Relaxed point defects in InTaO4 (P2/c)

Each is one defect in a periodic cell, named by the atoms that it adds and removes. Nearby atoms may have rearranged, and its site needn't be the most stable one. Unless it was free, the lattice is the bulk crystal's, which may come from another functional.

One interstitial O atom (In16O65Ta16, charge -3, atomic moments summing to 0.8 μB), loosely relaxed in r2SCAN:
97
Lattice="9.6847 -5.7991 0.0074 -9.6847 -5.7991 -0.0074 0.2449 -5.7991 -10.3334" pbc="T T T"
O 4.059 -12.184 -10.142
O -0.843 -12.169 -10.018
O -5.687 -12.138 -9.965
O -0.8 -6.355 -9.991
O 3.816 -9.358 -9.862
O -1.015 -15.159 -9.829
O -1.013 -9.372 -9.814
O -5.869 -9.337 -9.805
Ta 5.039 -10.606 -9.097
Ta 0.226 -16.341 -9.013
In -2.225 -13.471 -9.006
In 2.714 -13.335 -8.974
Ta 0.214 -10.576 -8.998
Ta -4.649 -10.549 -9.022
In 2.631 -7.695 -9.029
In -2.193 -7.641 -9.037
O 1.464 -15.139 -8.254
O -3.368 -9.362 -8.3
O 6.269 -9.385 -8.286
O 1.474 -9.415 -8.207
O -3.61 -12.157 -8.065
O 1.125 -12.232 -8.083
O 1.269 -6.359 -8.098
O 6.147 -12.113 -8.044
O 3.702 -11.315 -7.814
O -5.707 -10.979 -7.403
O -0.91 -10.991 -7.401
O -0.835 -5.185 -7.403
O 3.783 -7.999 -7.251
O -1.128 -13.82 -7.19
O -5.875 -7.999 -7.195
O -1.053 -7.978 -7.233
In -7.075 -9.651 -6.463
In -2.294 -9.687 -6.466
Ta 0.231 -6.809 -6.462
Ta 0.102 -12.61 -6.444
In 7.231 -9.878 -6.402
In 2.786 -9.811 -6.41
Ta 5 -6.793 -6.443
Ta -4.663 -6.649 -6.43
O 4.943 -10.373 -6.033
O -3.549 -8.105 -5.753
O 1.37 -13.779 -5.651
O 1.476 -8.011 -5.729
O 6.251 -7.972 -5.665
O -3.662 -10.994 -5.502
O 1.162 -10.969 -5.485
O 1.24 -5.177 -5.505
O -3.169 -5.764 -5.056
O -0.942 -12.17 -4.814
O -5.775 -6.458 -4.772
O -0.704 -6.485 -4.776
O 3.921 -6.381 -4.83
O -1.17 -9.351 -4.659
O -1.138 -3.624 -4.682
O -6.017 -9.389 -4.619
O 3.542 -9.392 -4.392
Ta 4.979 -10.631 -3.955
In -2.404 -7.545 -3.965
Ta -4.729 -10.555 -3.898
Ta 0.079 -10.541 -3.887
In 7.381 -7.697 -3.876
In 2.49 -7.646 -3.858
Ta 0.116 -4.798 -3.894
In -7.2 -7.654 -3.843
O 6.184 -9.387 -3.113
O -3.516 -9.328 -3.116
O 1.317 -3.559 -3.084
O 1.224 -9.314 -3.023
O 5.998 -6.363 -2.954
O 1.101 -12.138 -2.894
O -3.744 -6.351 -2.767
O 1.189 -6.327 -2.83
O -1.01 -10.971 -2.257
O -0.961 -5.183 -2.266
O 3.898 -5.186 -2.279
O -5.829 -5.194 -2.245
O 3.643 -7.981 -2.056
O -1.229 -7.936 -2.111
O -1.205 -2.183 -2.06
O -6.085 -7.996 -2.044
In -2.392 -9.651 -1.314
In 2.473 -9.693 -1.295
Ta -4.863 -6.779 -1.255
Ta 0.027 -6.796 -1.268
Ta 4.925 -6.805 -1.348
In -2.397 -3.951 -1.293
In 2.442 -3.957 -1.302
Ta 0.023 -0.96 -1.279
O -3.599 -7.986 -0.482
O 1.275 -7.964 -0.46
O 6.146 -7.994 -0.518
O 1.251 -2.178 -0.503
O 5.921 -5.195 -0.359
O 1.045 -10.956 -0.319
O -3.815 -5.181 -0.286
O 1.039 -5.195 -0.281

One interstitial Ta atom (In16O64Ta17, charge +5), loosely relaxed in r2SCAN:
97
Lattice="9.6847 -5.7991 0.0074 -9.6847 -5.7991 -0.0074 0.2449 -5.7991 -10.3334" pbc="T T T"
O -0.827 -12.158 -9.978
O 3.976 -12.165 -9.958
O -0.808 -6.355 -10.015
O -5.643 -12.206 -9.944
O -5.853 -9.329 -9.932
O -1.014 -15.174 -9.822
O -1.041 -9.358 -9.828
O 3.837 -9.38 -9.817
In 2.576 -13.497 -9.051
Ta -4.635 -10.506 -9.133
In -2.181 -7.673 -9.08
Ta 0.215 -16.385 -9.044
In -2.15 -13.498 -9.037
Ta 0.213 -10.528 -9.043
Ta 5.061 -10.507 -8.954
In 2.608 -7.672 -9.006
O 1.442 -15.174 -8.264
O -3.41 -9.381 -8.27
O 1.469 -9.358 -8.26
O 6.28 -9.329 -8.157
O -3.548 -12.165 -8.128
O 1.254 -12.158 -8.108
O 6.072 -12.206 -8.142
O 1.234 -6.355 -8.073
O -5.722 -10.99 -7.447
O -0.842 -10.986 -7.441
O 4.024 -10.995 -7.376
O -0.856 -5.175 -7.398
O -5.926 -8.061 -7.291
O -1.121 -7.989 -7.253
O -1.122 -13.79 -7.183
O 3.804 -7.999 -7.203
Ta 5.004 -6.655 -6.659
Ta -4.645 -6.897 -6.58
Ta 0.201 -12.586 -6.533
In -7.187 -9.725 -6.46
In -2.244 -9.75 -6.473
In 2.574 -9.73 -6.478
Ta 0.095 -6.779 -6.507
In 7.425 -9.719 -6.399
O 1.358 -8.046 -5.78
O 1.352 -13.823 -5.668
O -3.457 -8.041 -5.673
O 6.04 -11.078 -5.481
O -3.742 -11.01 -5.506
O 1.254 -11.024 -5.487
O 6.128 -7.922 -5.454
O 1.215 -5.27 -5.392
O -0.914 -12.015 -4.986
O -5.804 -6.524 -4.899
O 3.916 -6.584 -4.758
O -0.899 -6.378 -4.819
O -6.021 -9.424 -4.667
O -1.094 -9.361 -4.699
O 3.809 -9.468 -4.614
O -1.196 -3.526 -4.615
In 2.059 -7.469 -3.958
Ta 0.147 -10.555 -3.916
Ta -4.751 -10.511 -3.88
Ta 4.93 -8.11 -3.872
In -7.255 -7.721 -3.857
In -2.248 -7.722 -3.902
Ta -4.751 -5.297 -3.88
In 7.803 -7.47 -3.79
Ta 0.036 -4.755 -3.837
O 6.057 -9.466 -3.134
O -3.481 -9.425 -3.093
O 1.377 -9.324 -3.14
O 1.275 -3.561 -3.053
O 5.948 -6.583 -2.989
O 1.082 -12.175 -2.932
O -3.699 -6.523 -2.861
O 1.097 -6.214 -2.766
O -1.034 -11.07 -2.361
O 3.738 -7.923 -2.29
O -5.859 -5.278 -2.273
O -1.072 -5.226 -2.266
O 3.923 -5.211 -2.247
O -6.047 -8.04 -2.087
O -1.171 -8.024 -2.084
O -1.177 -2.246 -1.975
In -2.313 -9.726 -1.3
In 2.44 -9.718 -1.348
In 2.426 -3.95 -1.279
In -2.392 -3.93 -1.276
Ta -4.857 -6.896 -1.181
Ta -0.019 -6.786 -1.22
Ta 0.085 -0.981 -1.247
Ta 4.864 -6.655 -1.086
O 1.303 -7.989 -0.569
O -3.577 -8.061 -0.47
O 6.062 -7.999 -0.542
O 1.302 -2.189 -0.5
O 1.036 -10.973 -0.356
O -3.842 -5.195 -0.377
O 1.024 -5.186 -0.311
O 5.903 -5.189 -0.306

One interstitial Ta atom (In16O64Ta17, charge +4, atomic moments summing to 0.8 μB), loosely relaxed in r2SCAN:
97
Lattice="9.6847 -5.7991 0.0074 -9.6847 -5.7991 -0.0074 0.2449 -5.7991 -10.3334" pbc="T T T"
O -5.636 -12.2 -9.962
O -0.821 -12.164 -9.986
O 3.986 -12.173 -9.976
O -0.806 -6.355 -10.011
O -5.848 -9.333 -9.922
O -1.015 -15.17 -9.824
O -1.036 -9.356 -9.811
O 3.834 -9.39 -9.815
Ta -4.635 -10.525 -9.128
In -2.197 -7.664 -9.071
Ta 0.214 -16.382 -9.043
In -2.165 -13.491 -9.044
In 2.592 -13.49 -9.043
Ta 0.213 -10.541 -9.043
Ta 5.061 -10.525 -8.959
In 2.622 -7.664 -9.015
O 1.443 -15.17 -8.263
O -3.408 -9.39 -8.272
O 1.463 -9.356 -8.276
O 6.275 -9.333 -8.166
O -3.558 -12.174 -8.112
O 1.248 -12.164 -8.099
O 6.063 -12.2 -8.125
O 1.231 -6.356 -8.077
O -5.728 -10.994 -7.443
O -0.848 -10.986 -7.437
O 4 -11 -7.398
O -0.86 -5.167 -7.403
O -5.927 -8.055 -7.282
O -1.128 -7.984 -7.253
O -1.129 -13.787 -7.193
O 3.788 -7.995 -7.208
Ta 4.988 -6.665 -6.635
Ta 0.186 -12.589 -6.52
In -7.181 -9.719 -6.46
In -2.253 -9.743 -6.471
In 2.55 -9.741 -6.494
Ta -4.666 -6.88 -6.532
Ta 0.087 -6.773 -6.506
In 7.421 -9.714 -6.403
O 1.33 -8.049 -5.791
O 1.356 -13.817 -5.668
O -3.455 -8.043 -5.675
O 6.033 -11.053 -5.499
O -3.734 -11.012 -5.509
O 1.216 -11.023 -5.49
O 6.118 -7.948 -5.46
O 1.219 -5.272 -5.406
O -0.93 -12.044 -4.962
O -5.783 -6.508 -4.896
O 3.926 -6.574 -4.759
O -0.907 -6.374 -4.822
O 3.678 -9.48 -4.659
O -6.018 -9.433 -4.669
O -1.115 -9.36 -4.685
O -1.164 -3.528 -4.633
In 2.093 -7.504 -3.981
Ta 0.126 -10.558 -3.911
Ta -4.751 -10.532 -3.881
Ta 4.932 -8.176 -3.873
In -7.221 -7.696 -3.867
In -2.282 -7.697 -3.892
Ta -4.752 -5.136 -3.88
In 7.772 -7.505 -3.767
Ta 0.056 -4.758 -3.842
O 6.187 -9.479 -3.088
O -3.483 -9.434 -3.092
O 1.345 -9.326 -3.121
O 1.296 -3.56 -3.068
O 5.941 -6.575 -2.989
O 1.089 -12.173 -2.93
O -3.72 -6.508 -2.865
O 1.112 -6.244 -2.79
O -1.037 -11.071 -2.347
O 3.748 -7.948 -2.286
O -5.852 -5.253 -2.254
O -1.034 -5.224 -2.263
O 3.916 -5.213 -2.245
O -6.048 -8.043 -2.085
O -1.174 -8.017 -2.084
O -1.149 -2.25 -1.963
In -2.32 -9.72 -1.301
In 2.444 -9.714 -1.343
In -2.368 -3.942 -1.259
In 2.436 -3.944 -1.282
Ta -4.836 -6.88 -1.227
Ta -0.005 -6.789 -1.233
Ta 0.094 -0.975 -1.246
Ta 4.88 -6.664 -1.111
O 1.311 -7.988 -0.56
O -3.577 -8.056 -0.478
O 6.078 -7.995 -0.537
O 1.309 -2.186 -0.499
O -3.818 -5.201 -0.355
O 1.04 -10.965 -0.35
O 1.029 -5.186 -0.316
O 5.909 -5.194 -0.311

One interstitial In atom (In17O64Ta16, charge +3), loosely relaxed in r2SCAN:
97
Lattice="9.6847 -5.7991 0.0074 -9.6847 -5.7991 -0.0074 0.2449 -5.7991 -10.3334" pbc="T T T"
O -5.61 -12.189 -9.969
O -0.798 -12.226 -9.972
O 4.042 -12.206 -10.007
O -0.781 -6.413 -10.005
O -5.857 -9.343 -9.855
O -1.022 -15.203 -9.784
O -1.046 -9.414 -9.83
O 3.871 -9.398 -9.763
Ta 5.09 -10.712 -9.169
Ta 0.267 -16.408 -9.086
Ta 0.167 -10.624 -9.061
Ta -4.585 -10.516 -9.116
In -2.209 -13.495 -8.974
In 2.592 -13.46 -9.019
In -2.182 -7.661 -9.046
In 2.656 -7.669 -9.02
O -3.378 -9.354 -8.252
O 1.416 -9.365 -8.323
O 1.443 -15.182 -8.247
O 6.026 -12.213 -8.069
O -3.586 -12.115 -8.087
O 6.308 -9.493 -8.134
O 1.296 -6.381 -8.056
O 1.261 -12.148 -7.991
O -0.835 -5.334 -7.516
O -0.85 -11.017 -7.39
O -5.699 -10.864 -7.45
O 3.943 -10.928 -7.369
O -1.048 -8.028 -7.256
O -1.071 -13.864 -7.216
O -5.951 -7.987 -7.233
O 3.759 -7.825 -7.162
In 2.214 -9.869 -6.495
In -2.211 -9.688 -6.46
Ta 0.19 -6.829 -6.474
Ta 0.123 -12.629 -6.409
Ta -4.685 -12.221 -6.447
In 7.775 -9.866 -6.39
In -7.161 -9.687 -6.433
In 4.997 -9.318 -6.435
Ta -4.685 -6.873 -6.445
O 1.385 -8.067 -5.671
O -3.422 -7.99 -5.658
O 6.239 -7.826 -5.716
O 1.36 -13.828 -5.628
O 6.054 -10.931 -5.509
O 1.164 -5.218 -5.495
O 1.15 -11.134 -5.367
O -3.672 -10.866 -5.441
O -0.946 -6.355 -4.891
O -0.983 -12.182 -4.829
O -5.714 -6.415 -4.815
O 3.898 -6.315 -4.801
O 3.689 -9.493 -4.74
O -5.992 -9.353 -4.642
O -1.129 -9.384 -4.64
O -1.107 -3.569 -4.566
In -2.281 -7.666 -3.863
In 2.521 -7.697 -3.912
In 7.341 -7.67 -3.857
Ta 0.046 -10.609 -3.798
Ta -4.787 -10.517 -3.776
In -7.191 -7.662 -3.846
Ta 0.144 -4.826 -3.827
Ta 4.906 -10.714 -3.707
O 1.335 -9.404 -3.1
O 6.127 -9.4 -3.116
O 1.357 -3.616 -3.058
O -3.514 -9.346 -3.036
O 1.093 -12.213 -2.88
O -3.73 -6.409 -2.878
O 1.111 -6.428 -2.914
O 5.921 -6.392 -2.918
O -1.007 -11.042 -2.213
O -5.879 -5.237 -2.206
O -0.986 -5.241 -2.247
O 3.86 -5.192 -2.176
O 3.645 -8.052 -2.125
O -1.198 -8.021 -2.059
O -1.22 -2.236 -2.071
O -6.038 -8.02 -2.046
In -2.344 -9.708 -1.27
In 2.412 -9.707 -1.278
Ta 4.871 -6.869 -1.337
Ta 0.034 -6.817 -1.276
In -2.372 -3.93 -1.322
Ta 0.034 -1.065 -1.276
Ta -4.804 -6.869 -1.214
In 2.44 -3.93 -1.233
O 1.265 -8.02 -0.49
O 6.105 -8.019 -0.504
O 1.288 -2.236 -0.481
O -3.58 -8.053 -0.424
O -3.793 -5.191 -0.375
O 1.074 -11.042 -0.338
O 1.055 -5.241 -0.304
O 5.945 -5.237 -0.345

One interstitial In atom (In17O64Ta16, charge +1), loosely relaxed in r2SCAN:
97
Lattice="9.6847 -5.7991 0.0074 -9.6847 -5.7991 -0.0074 0.2449 -5.7991 -10.3334" pbc="T T T"
O 4.007 -12.25 -10.067
O -0.811 -12.217 -9.974
O -0.789 -6.408 -10.003
O -5.623 -12.207 -9.939
O -5.868 -9.359 -9.865
O -0.987 -15.2 -9.815
O 3.74 -9.471 -9.797
O -1.035 -9.404 -9.821
Ta 5.049 -10.709 -9.173
Ta 0.279 -16.403 -9.102
Ta -4.599 -10.529 -9.099
In -2.225 -13.462 -8.986
In 2.596 -13.477 -9.037
Ta 0.189 -10.605 -9.038
In 2.685 -7.728 -9.017
In -2.204 -7.648 -9.037
O 6.155 -9.335 -8.591
O 1.443 -15.185 -8.251
O 1.428 -9.383 -8.25
O -3.388 -9.345 -8.267
O -3.626 -12.095 -8.061
O 1.341 -6.43 -8.071
O 6.026 -12.195 -8.042
O 1.27 -12.146 -8.021
O -5.759 -10.839 -7.47
O -0.75 -5.352 -7.53
O -0.881 -11.003 -7.417
O -1.032 -13.784 -7.263
O 4.067 -10.883 -7.318
O -5.988 -7.97 -7.231
O -1.048 -8.029 -7.248
O 3.857 -7.968 -7.148
In -2.236 -9.699 -6.462
Ta 0.228 -6.853 -6.493
Ta 0.141 -12.584 -6.423
Ta -4.782 -12.234 -6.435
In 2.423 -9.807 -6.447
In -7.166 -9.653 -6.419
In 5.431 -9.334 -6.447
Ta -4.707 -6.864 -6.393
In 7.898 -9.907 -6.312
O -3.458 -8.053 -5.669
O 1.435 -8.05 -5.658
O 1.336 -13.809 -5.628
O -3.778 -10.765 -5.477
O 6.145 -7.528 -5.531
O 1.154 -5.207 -5.509
O 1.129 -11.022 -5.438
O -3.696 -5.487 -5.243
O -0.923 -6.358 -4.9
O -0.963 -12.156 -4.825
O 3.83 -9.436 -4.779
O -5.884 -6.418 -4.821
O 3.781 -6.237 -4.82
O -1.149 -9.36 -4.636
O -6.024 -9.317 -4.618
O -0.987 -3.515 -4.46
In 2.554 -7.697 -3.891
In -2.325 -7.63 -3.882
Ta 0.041 -10.59 -3.827
Ta -4.798 -10.5 -3.795
In -7.221 -7.674 -3.815
In 7.365 -7.675 -3.833
Ta 0.167 -4.86 -3.807
Ta 4.9 -10.732 -3.73
O 1.362 -9.414 -3.125
O 6.144 -9.429 -3.099
O -3.526 -9.343 -3.039
O 1.374 -3.637 -3.041
O 1.066 -12.208 -2.893
O 1.131 -6.444 -2.874
O 5.915 -6.377 -2.936
O -3.752 -6.443 -2.821
O -1.005 -11.016 -2.221
O -5.913 -5.304 -2.199
O -0.992 -5.264 -2.241
O 3.835 -5.228 -2.207
O 3.661 -8.089 -2.134
O -1.198 -8.031 -2.087
O -6.057 -8.066 -2.021
O -1.234 -2.226 -2.036
In -2.376 -9.717 -1.263
In 2.43 -9.728 -1.296
Ta 4.881 -6.871 -1.348
Ta 0.011 -6.841 -1.262
In -2.378 -3.95 -1.306
Ta 0.032 -1.055 -1.27
Ta -4.841 -6.879 -1.216
In 2.422 -3.978 -1.246
O 1.25 -8.053 -0.499
O -3.535 -8.006 -0.5
O 6.109 -8.03 -0.507
O 1.262 -2.243 -0.483
O 5.918 -5.281 -0.386
O -3.809 -5.193 -0.355
O 1.09 -11.056 -0.349
O 1.027 -5.254 -0.3

One interstitial In atom (In17O64Ta16, charge +2, atomic moments summing to 0.8 μB), loosely relaxed in r2SCAN:
97
Lattice="9.6847 -5.7991 0.0074 -9.6847 -5.7991 -0.0074 0.2449 -5.7991 -10.3334" pbc="T T T"
O -5.617 -12.201 -9.96
O -0.81 -12.226 -9.972
O 4.02 -12.233 -10.044
O -0.786 -6.41 -10.012
O -5.865 -9.354 -9.861
O -0.997 -15.193 -9.808
O -1.04 -9.411 -9.823
O 3.808 -9.433 -9.782
Ta 5.069 -10.712 -9.173
Ta 0.268 -16.404 -9.099
Ta -4.592 -10.527 -9.111
In -2.215 -13.484 -8.966
In 2.59 -13.474 -9.036
Ta 0.18 -10.614 -9.043
In -2.19 -7.654 -9.04
In 2.673 -7.701 -9.02
O 6.248 -9.422 -8.38
O -3.387 -9.353 -8.257
O 1.423 -9.378 -8.279
O 1.436 -15.186 -8.245
O 6.021 -12.208 -8.054
O -3.624 -12.113 -8.076
O 1.319 -6.409 -8.064
O 1.253 -12.161 -8.015
O -0.813 -5.366 -7.551
O -5.745 -10.854 -7.468
O -0.881 -11.022 -7.412
O 4.017 -10.898 -7.338
O -1.048 -8.038 -7.251
O -1.066 -13.843 -7.212
O -5.977 -7.976 -7.238
O 3.797 -7.921 -7.141
In 2.352 -9.809 -6.463
In -2.228 -9.699 -6.459
Ta 0.21 -6.846 -6.49
Ta 0.128 -12.607 -6.418
Ta -4.757 -12.225 -6.44
In -7.168 -9.664 -6.424
In 5.263 -9.329 -6.441
Ta -4.705 -6.876 -6.42
In 7.882 -9.94 -6.301
O -3.443 -8.016 -5.658
O 1.406 -8.046 -5.651
O 1.351 -13.806 -5.622
O 6.188 -7.645 -5.615
O -3.738 -10.812 -5.463
O 1.14 -5.199 -5.514
O 1.133 -11.058 -5.424
O -3.662 -5.306 -5.377
O -0.949 -6.336 -4.91
O -0.971 -12.158 -4.827
O 3.773 -9.455 -4.765
O -5.795 -6.417 -4.814
O 3.819 -6.265 -4.813
O -1.141 -9.365 -4.64
O -6.007 -9.33 -4.635
O -1.035 -3.527 -4.476
In 2.542 -7.697 -3.892
In -2.299 -7.645 -3.873
Ta 0.047 -10.594 -3.822
Ta -4.794 -10.502 -3.786
In -7.202 -7.665 -3.826
In 7.358 -7.657 -3.84
Ta 0.167 -4.844 -3.807
Ta 4.902 -10.716 -3.715
O 1.358 -9.411 -3.118
O 6.138 -9.412 -3.108
O -3.521 -9.341 -3.037
O 1.377 -3.627 -3.047
O 1.081 -12.206 -2.894
O -3.74 -6.427 -2.857
O 1.12 -6.438 -2.893
O 5.912 -6.382 -2.934
O -1.004 -11.026 -2.224
O -5.899 -5.278 -2.204
O -0.991 -5.258 -2.243
O 3.844 -5.212 -2.195
O 3.661 -8.079 -2.13
O -1.198 -8.028 -2.078
O -6.043 -8.048 -2.034
O -1.227 -2.227 -2.048
In -2.359 -9.714 -1.267
In 2.422 -9.722 -1.289
Ta 4.876 -6.87 -1.342
Ta 0.015 -6.832 -1.262
In -2.371 -3.939 -1.313
Ta 0.038 -1.057 -1.276
Ta -4.816 -6.877 -1.219
In 2.433 -3.958 -1.234
O -3.555 -8.029 -0.455
O 1.257 -8.041 -0.501
O 6.111 -8.023 -0.506
O 1.278 -2.238 -0.484
O 5.929 -5.26 -0.371
O -3.803 -5.19 -0.37
O 1.082 -11.05 -0.345
O 1.038 -5.248 -0.3

O in place of one Ta atom (In16O65Ta15, charge +1, atomic moments summing to 1.6 μB), loosely relaxed in r2SCAN:
96
Lattice="9.6847 -5.7991 0.0074 -9.6847 -5.7991 -0.0074 0.2449 -5.7991 -10.3334" pbc="T T T"
O -0.812 -6.463 -10.098
O -5.614 -12.2 -10.01
O -0.801 -12.188 -10.015
O 4.077 -12.142 -10.043
O -5.925 -9.36 -9.781
O -1.028 -9.398 -9.831
O 3.852 -9.388 -9.83
O -0.655 -15.029 -9.717
In 2.663 -13.353 -9.099
Ta 0.216 -10.579 -9.052
In 2.635 -7.672 -9.101
In -2.176 -7.626 -9.062
O 0.219 -15.768 -9.01
In -2.235 -13.344 -8.989
Ta -4.648 -10.557 -9.049
Ta 5.088 -10.58 -9.046
O 1.107 -15.021 -8.326
O -3.407 -9.366 -8.271
O 1.453 -9.38 -8.265
O 6.36 -9.365 -8.315
O 1.238 -12.18 -8.075
O 6.058 -12.206 -8.078
O -3.65 -12.129 -8.043
O 1.304 -6.414 -7.941
O -5.771 -10.991 -7.436
O -0.876 -11.019 -7.446
O 3.993 -11.004 -7.444
O -1.102 -5.416 -7.354
O -6.002 -8.016 -7.274
O 3.726 -7.985 -7.258
O -1.126 -13.791 -7.22
O -1.092 -8.046 -7.237
Ta 0.15 -12.597 -6.459
In -2.284 -9.757 -6.467
In -7.144 -9.746 -6.451
In 2.588 -9.743 -6.475
In 7.369 -9.704 -6.452
Ta -4.71 -6.84 -6.472
Ta 0.088 -6.851 -6.382
Ta 4.951 -6.791 -6.438
O 1.374 -13.847 -5.715
O -3.468 -8.03 -5.683
O 1.397 -8.027 -5.672
O 6.191 -8.005 -5.679
O -3.701 -11 -5.499
O 1.178 -11.018 -5.509
O 5.997 -11.04 -5.51
O 1.104 -5.205 -5.529
O -0.933 -12.194 -4.852
O -5.781 -6.413 -4.86
O -0.936 -6.443 -4.772
O 3.88 -6.371 -4.834
O -5.998 -9.379 -4.662
O -1.142 -9.421 -4.653
O 3.701 -9.403 -4.664
O -1.166 -3.614 -4.674
Ta -4.756 -10.572 -3.875
Ta 0.123 -10.619 -3.868
Ta 4.933 -10.616 -3.882
In -7.186 -7.672 -3.874
In 2.527 -7.68 -3.862
In 7.353 -7.683 -3.887
Ta 0.071 -4.785 -3.859
In -2.342 -7.731 -3.846
O -3.506 -9.408 -3.065
O 1.35 -9.394 -3.109
O 6.164 -9.407 -3.11
O 1.337 -3.615 -3.107
O 1.087 -12.219 -2.949
O -3.712 -6.412 -2.91
O 1.106 -6.403 -2.922
O 5.97 -6.385 -2.925
O -5.801 -5.24 -2.257
O 3.866 -5.211 -2.259
O -0.931 -11.003 -2.212
O -0.992 -5.231 -2.249
O -6.019 -8.024 -2.071
O 3.665 -8.016 -2.075
O -1.198 -2.279 -2.132
O -1.19 -8.066 -2.018
In -2.341 -9.775 -1.267
In 2.493 -9.715 -1.308
Ta -4.777 -6.835 -1.29
Ta 0.039 -6.807 -1.297
Ta 4.911 -6.807 -1.314
In 2.465 -3.951 -1.295
In -2.402 -3.935 -1.302
Ta -0.023 -1.058 -1.25
O -3.491 -8.02 -0.485
O 1.309 -8.002 -0.536
O 6.104 -8.022 -0.512
O 1.273 -2.276 -0.524
O -8.347 -5.437 -0.408
O -3.8 -5.2 -0.315
O 1.068 -5.232 -0.316
O 5.949 -5.214 -0.32

O in place of one Ta atom (In16O65Ta15, charge -1), loosely relaxed in r2SCAN:
96
Lattice="9.6847 -5.7991 0.0074 -9.6847 -5.7991 -0.0074 0.2449 -5.7991 -10.3334" pbc="T T T"
O -0.929 -6.462 -10.102
O -5.595 -12.2 -10.013
O -0.818 -12.201 -9.999
O 4.047 -12.128 -10.038
O -5.94 -9.377 -9.776
O -1.041 -9.406 -9.814
O 3.835 -9.372 -9.826
O -0.66 -15.096 -9.711
In 2.665 -13.368 -9.1
Ta -4.642 -10.569 -9.057
In 2.621 -7.629 -9.079
O 0.203 -15.86 -9.031
In -2.244 -13.369 -8.989
Ta 0.208 -10.577 -9.044
Ta 5.058 -10.569 -9.031
In -2.208 -7.632 -9.011
O 1.081 -15.092 -8.358
O -3.42 -9.371 -8.264
O 1.459 -9.407 -8.274
O 6.353 -9.375 -8.309
O 1.233 -12.203 -8.092
O 6.01 -12.201 -8.077
O -3.632 -12.131 -8.051
O 1.35 -6.466 -7.973
O -5.737 -10.991 -7.432
O -0.879 -11.034 -7.446
O 3.959 -10.98 -7.425
O -1.08 -8.069 -7.254
O -6.015 -8.022 -7.271
O 3.796 -8.013 -7.253
O -1.115 -13.8 -7.245
O -0.985 -5.313 -7.248
Ta 0.159 -6.745 -6.589
Ta 0.153 -12.607 -6.473
In -7.135 -9.785 -6.455
In -2.256 -9.724 -6.468
Ta -4.739 -6.824 -6.461
In 2.539 -9.667 -6.449
In 7.406 -9.741 -6.444
Ta 4.979 -6.802 -6.431
O 1.372 -13.869 -5.743
O -3.489 -8.008 -5.694
O 6.23 -8.005 -5.669
O 1.363 -8.025 -5.641
O -3.683 -10.988 -5.497
O 1.17 -11.031 -5.525
O 5.972 -11.031 -5.505
O 1.18 -5.216 -5.476
O -0.941 -12.198 -4.887
O -5.804 -6.415 -4.843
O -0.898 -6.416 -4.765
O 3.902 -6.384 -4.833
O -5.989 -9.374 -4.668
O -1.166 -9.433 -4.648
O 3.701 -9.399 -4.647
O -1.154 -3.601 -4.648
Ta -4.758 -10.573 -3.884
Ta 0.117 -10.631 -3.872
Ta 4.929 -10.606 -3.874
In -7.219 -7.696 -3.877
In -2.291 -7.7 -3.891
In 2.465 -7.673 -3.892
In 7.395 -7.671 -3.855
Ta 0.058 -4.83 -3.883
O -3.525 -9.375 -3.098
O 1.329 -9.401 -3.108
O 6.159 -9.4 -3.102
O 1.34 -3.632 -3.112
O 1.069 -12.215 -2.993
O -3.707 -6.417 -2.922
O 1.113 -6.399 -2.868
O 5.95 -6.385 -2.918
O -1.008 -11.011 -2.276
O 3.853 -5.188 -2.259
O -5.797 -5.23 -2.248
O -0.994 -5.228 -2.229
O -6.024 -8.006 -2.068
O 3.624 -8.003 -2.073
O -1.2 -2.22 -2.107
O -1.202 -8.069 -2.011
In -2.383 -9.779 -1.311
In 2.447 -9.742 -1.301
Ta -4.776 -6.82 -1.303
Ta 0.021 -6.807 -1.283
Ta 4.877 -6.8 -1.317
In -2.367 -3.868 -1.304
In 2.425 -3.922 -1.288
Ta 0.011 -0.939 -1.158
O 1.159 -11.116 -0.507
O -3.499 -8.021 -0.489
O 1.284 -8.001 -0.507
O 6.058 -8.012 -0.493
O 1.251 -2.272 -0.501
O -3.787 -5.18 -0.329
O 1.053 -5.236 -0.308
O 5.911 -5.19 -0.322
